Relaxed surfaces of Bi2AlS4Br (Pm)

Miller indices refer to the conventional cell with roughly a = 7.8 Å, b = 3.9 Å, c = 8.5 Å, beta = 105.0°. A slab's termination, or an adsorbate's site, needn't be the most stable one. Unless it was free, the lattice is the bulk crystal's, which may come from another functional.

A (100) slab (4 Al, 8 Bi, 4 Br and 16 S atoms), relaxed in r2SCAN+D4 with the first 10 atoms held:
32
Lattice="7.7522 0 0 0 8.3128 0 0 0 28.6991" pbc="T T F"
S 0 2.024 12.159
S 3.876 2.024 12.159
S 1.938 4.742 13.277
S 5.814 4.742 13.277
Bi 1.938 2.425 14.35
Bi 5.814 2.425 14.35
S 0 3.584 15.807
S 3.876 3.584 15.807
Br 1.938 6.662 16.355
Br 5.814 6.662 16.355
Bi 5.814 7.429 8.356
S 0.046 0.669 8.517
S 3.83 0.669 8.517
Br 5.814 3.929 9.222
Br 1.938 3.741 9.31
Al 0.145 0.302 10.676
Al 3.732 0.302 10.676
S 5.814 7.397 10.992
Bi 0.021 4.519 11.364
Bi 3.855 4.519 11.364
S 1.938 7.443 11.404
Al 0.002 2.728 17.866
Al 3.874 2.728 17.866
S 5.814 1.577 18.047
S 1.938 1.668 18.471
Bi 3.975 7.19 18.618
Bi 7.653 7.19 18.618
S 4.044 4.523 19.239
S 7.584 4.523 19.239
S 5.814 7.262 20.422
S 1.938 7.045 20.576
Bi 1.938 4.523 20.692
